Relaxed crystal structures

MgGeO3 (Pbca), relaxed in r2SCAN:
{"group": "Pbca", "cell": {"a": 5.344, "b": 18.852, "c": 8.947}, "sites": [["Mg", "8c", 0.1506, 0.1233, 0.1569], ["Mg", "8c", 0.1583, 0.1222, 0.5115], ["Ge", "8c", 0.0406, 0.7293, 0.6547], ["Ge", "8c", 0.1939, 0.0278, 0.8398], ["O", "8c", 0.0195, 0.6791, 0.1596], ["O", "8c", 0.0335, 0.6871, 0.4853], ["O", "8c", 0.1283, 0.5557, 0.678], ["O", "8c", 0.1616, 0.1931, 0.7085], ["O", "8c", 0.1696, 0.5696, 0.988], ["O", "8c", 0.184, 0.5647, 0.3379]]}

YAlGeO5 (Pbam), relaxed in r2SCAN:
{"group": "Pbam", "cell": {"a": 7.242, "b": 8.335, "c": 5.611}, "sites": [["Y", "4g", 0.1427, 0.3261, 0], ["Al", "4e", 0, 0, 0.2497], ["Ge", "4h", 0.1194, 0.6441, 0.5], ["O", "4f", 0, 0.5, 0.2861], ["O", "4g", 0.1614, 0.0534, 0], ["O", "4h", 0.1542, 0.0693, 0.5], ["O", "8i", 0.1058, 0.7875, 0.2545]]}
